Relaxed crystal structures

Y2PdSb2 (P63mc), relaxed in r2SCAN+rVV10:
{"group": "P6_3mc", "cell": {"a": 4.514, "c": 14.299}, "sites": [["Y", "2b", "1/3", "2/3", 0], ["Y", "2b", "1/3", "2/3", 0.264], ["Pd", "2a", 0, 0, 0.0956], ["Sb", "2a", 0, 0, 0.3877], ["Sb", "2b", "1/3", "2/3", 0.6442]]}

Y3Au3Sb4 (I-43d), relaxed in r2SCAN+rVV10:
{"group": "I-43d", "cell": {"a": 9.862}, "sites": [["Y", "12a", 0.375, 0, 0.25], ["Au", "12b", 0.875, 0, 0.25], ["Sb", "16c", 0.0871, 0.0871, 0.0871]]}

Li3Y3Sb4 (I-43d), relaxed in r2SCAN+rVV10:
{"group": "I-43d", "cell": {"a": 9.694}, "sites": [["Y", "12a", 0.375, 0, 0.25], ["Li", "12b", 0.875, 0, 0.25], ["Sb", "16c", 0.072, 0.072, 0.072]]}

Y2Mg3PdSb4 (P-3m1), relaxed in r2SCAN+rVV10:
{"group": "P-3m1", "cell": {"a": 9.181, "c": 7.475}, "sites": [["Y", "1a", 0, 0, 0], ["Y", "3e", 0.5, 0, 0], ["Sb", "6i", 0.1657, 0.8343, 0.2427], ["Sb", "2d", "1/3", "2/3", 0.7688], ["Mg", "6i", 0.17, 0.83, 0.6246], ["Pd", "2d", "1/3", "2/3", 0.141]]}

Cs3Y2PdSb3 (Pmmn), relaxed in r2SCAN+rVV10:
{"group": "Pmmn", "origin": 2, "cell": {"a": 4.918, "b": 14.365, "c": 9.423}, "sites": [["Cs", "2a", 0.25, 0.25, 0.1465], ["Cs", "4e", 0.25, 0.5781, 0.1261], ["Y", "4e", 0.25, 0.1052, 0.5136], ["Pd", "2b", 0.25, 0.75, 0.4696], ["Sb", "2a", 0.25, 0.25, 0.7317], ["Sb", "4e", 0.25, 0.5882, 0.6691]]}

YPdSb (F-43m), relaxed in r2SCAN+rVV10:
{"group": "F-43m", "cell": {"a": 6.548}, "sites": [["Y", "4a", 0, 0, 0], ["Sb", "4b", 0.5, 0.5, 0.5], ["Pd", "4c", 0.25, 0.25, 0.25]]}
